Relaxed structures from a DFT study of the 180° domain wall on (010) in polar orthorhombic (Pca21) Hf0.125Zr0.875O2

They can include metastable forms and reference structures, such as a clean host or a free molecule. Learned potentials proposed many of the starting structures, and made any amorphous part.

The alloy with the wall at one place (9 Hf, 144 O and 63 Zr atoms), relaxed in r2SCAN+rVV10:
216
Lattice="5.0777 5.2655 0 -5.0777 5.2655 0 0.0363 -0.0198 45.6842" pbc="T T T"
O -1.314 1.57 0.007
O 1.227 3.778 0.013
O -1.319 4.129 0.02
O 3.768 4.124 -0.001
O -3.85 6.334 0.004
O -1.319 6.83 0.017
Zr 0.025 2.554 1.235
Zr 2.558 5.336 1.231
Hf -2.52 5.356 1.226
Zr 0.033 7.824 1.23
O 1.724 1.858 2.281
O -0.833 6 2.281
O 4.255 6.01 2.281
O 1.71 7.122 2.288
O -0.883 3.4 2.837
O -3.433 4.457 2.794
O 1.641 4.46 2.817
O -0.898 8.677 2.816
Zr -2.591 2.761 3.906
Zr 2.484 2.76 3.911
Zr -0.056 5.12 3.907
Zr -0.051 10.383 3.902
O -1.299 1.433 4.928
O -3.837 6.444 4.926
O 1.24 6.445 4.932
O -1.298 6.7 4.932
O 1.241 3.822 5.272
O -1.299 4.057 5.273
O 3.782 4.055 5.266
O 1.242 9.09 5.262
Zr -0.04 2.471 6.288
Zr -2.576 5.407 6.288
Zr 2.505 5.409 6.289
Zr -0.027 7.735 6.29
O 1.782 1.914 7.291
O -0.753 5.957 7.288
O 4.335 5.95 7.281
O 1.795 7.184 7.297
O -0.777 3.321 7.987
O -3.297 4.538 7.983
O 1.77 4.544 7.978
O -0.764 8.59 7.982
Hf -2.588 2.792 8.991
Zr 2.487 2.782 8.983
Zr -0.053 5.095 8.984
Zr -0.048 10.361 8.984
O -1.318 1.409 9.96
O -3.849 6.467 9.978
O 1.23 6.486 9.959
O -1.318 6.662 9.977
O 1.224 3.845 10.354
O -1.323 4.034 10.357
O 3.766 4.035 10.353
O 1.236 9.111 10.359
Zr -0.049 2.458 11.338
Hf -2.582 5.422 11.336
Zr 2.487 5.419 11.335
Zr -0.048 7.728 11.338
O 1.798 1.915 12.33
O -0.756 5.941 12.328
O 4.328 5.949 12.329
O 1.788 7.185 12.335
O -0.737 3.311 13.05
O -3.275 4.558 13.036
O 1.794 4.554 13.045
O -0.742 8.58 13.046
Zr -2.583 2.784 14.038
Zr 2.49 2.783 14.038
Zr -0.048 5.09 14.039
Zr -0.041 10.358 14.033
O -1.303 1.405 15.027
O -3.851 6.481 15.028
O 1.232 6.474 15.022
O -1.309 6.662 15.021
O 1.228 3.838 15.419
O -1.301 4.025 15.419
O 3.772 4.034 15.406
O 1.234 9.111 15.406
Hf -0.039 2.453 16.389
Zr -2.582 5.417 16.395
Zr 2.498 5.417 16.394
Zr -0.044 7.726 16.392
O 1.784 1.932 17.387
O -0.747 5.959 17.392
O 4.342 5.962 17.386
O 1.794 7.192 17.389
O -0.731 3.322 18.088
O -3.277 4.56 18.101
O 1.81 4.566 18.107
O -0.74 8.589 18.096
Zr -2.57 2.783 19.09
Zr 2.501 2.781 19.094
Zr -0.035 5.092 19.092
Zr -0.039 10.361 19.094
O -1.298 1.404 20.084
O -3.837 6.472 20.085
O 1.242 6.475 20.088
O -1.298 6.668 20.086
O 1.241 3.838 20.467
O -1.297 4.036 20.461
O 3.781 4.035 20.466
O 1.243 9.105 20.465
Zr -0.039 2.462 21.457
Zr -2.578 5.411 21.455
Zr 2.502 5.415 21.456
Zr -0.033 7.727 21.455
O 1.786 1.91 22.463
O -0.751 5.957 22.458
O 4.336 5.951 22.453
O 1.793 7.178 22.474
O -0.758 3.318 23.153
O -3.276 4.541 23.16
O 1.792 4.546 23.151
O -0.745 8.588 23.153
Zr -0.026 5.103 24.149
Hf -2.565 2.784 24.158
Zr 2.513 2.774 24.153
Zr -0.026 10.362 24.152
O -1.298 1.424 25.157
O -3.83 6.453 25.17
O 1.248 6.469 25.167
O -1.286 6.69 25.172
O 1.247 3.817 25.511
O -1.298 4.062 25.5
O 3.793 4.059 25.518
O 1.247 9.066 25.517
Zr -0.047 2.485 26.524
Zr -2.581 5.395 26.529
Zr 2.494 5.398 26.525
Hf -0.043 7.742 26.518
O 1.65 1.834 27.617
O -0.878 6.06 27.611
O 4.181 6.062 27.623
O 1.635 7.103 27.622
O -0.802 3.392 28.146
O -0.796 8.655 28.136
O -3.331 4.507 28.158
O 1.739 4.506 28.153
Zr -2.488 2.696 29.2
Zr 2.595 2.704 29.192
Zr 0.049 5.191 29.206
Zr 0.048 10.446 29.198
O -1.288 1.477 30.433
O 1.265 3.696 30.433
O -1.28 4.186 30.43
O 3.797 4.187 30.427
O -3.824 6.4 30.429
O -1.279 6.747 30.417
O 1.256 8.953 30.428
O 1.26 6.39 30.455
Zr -0.079 2.701 31.655
Zr -2.618 5.182 31.655
Hf 2.466 5.162 31.652
Zr -0.077 7.961 31.658
O -1.764 3.391 32.715
O 3.299 3.391 32.701
O -4.309 4.502 32.707
O 0.782 4.513 32.708
O 0.842 1.836 33.242
O -1.693 6.058 33.233
O 3.372 6.053 33.227
O 0.826 7.117 33.263
Zr -0.007 0.132 34.327
Zr 0.001 5.394 34.333
Zr -2.538 7.756 34.333
Zr 2.536 7.756 34.332
O 1.244 3.811 35.358
O -1.296 4.074 35.361
O 3.782 4.073 35.353
O 1.243 9.081 35.361
O -1.296 1.429 35.687
O -3.837 6.455 35.69
O 1.244 6.452 35.697
O -1.297 6.695 35.691
Zr -0.016 2.773 36.714
Zr -2.563 5.109 36.716
Zr 2.524 5.108 36.717
Zr -0.017 8.042 36.715
O -1.82 3.339 37.728
O 3.249 3.331 37.719
O 0.723 4.535 37.734
O 0.711 9.805 37.739
O 0.714 1.9 38.4
O -1.817 5.97 38.398
O 3.275 5.966 38.397
O 0.726 7.168 38.393
Hf -0.015 0.151 39.413
Zr -0.015 5.408 39.409
Zr -2.555 7.741 39.407
Zr 2.525 7.741 39.406
O 1.249 3.821 40.438
O -1.291 4.06 40.44
O 3.793 4.069 40.418
O 1.245 9.095 40.418
O -1.284 1.436 40.761
O -3.831 6.442 40.761
O 1.251 6.447 40.766
O -1.29 6.708 40.766
Zr 0 2.764 41.795
Zr -2.536 5.125 41.787
Zr 2.548 5.122 41.784
Zr 0.01 8.03 41.786
O -1.691 3.427 42.904
O -4.239 4.481 42.861
O 0.854 4.469 42.884
O -1.686 8.691 42.878
O 0.778 1.87 43.413
O -1.758 6.027 43.407
O 3.31 6.029 43.411
O 0.785 7.148 43.414
Zr 2.472 2.548 44.462
Zr -0.083 5.324 44.463
Zr 5.005 5.329 44.458
Hf 2.47 7.793 44.468
O 1.268 6.319 45.679
O 1.273 9.02 45.678
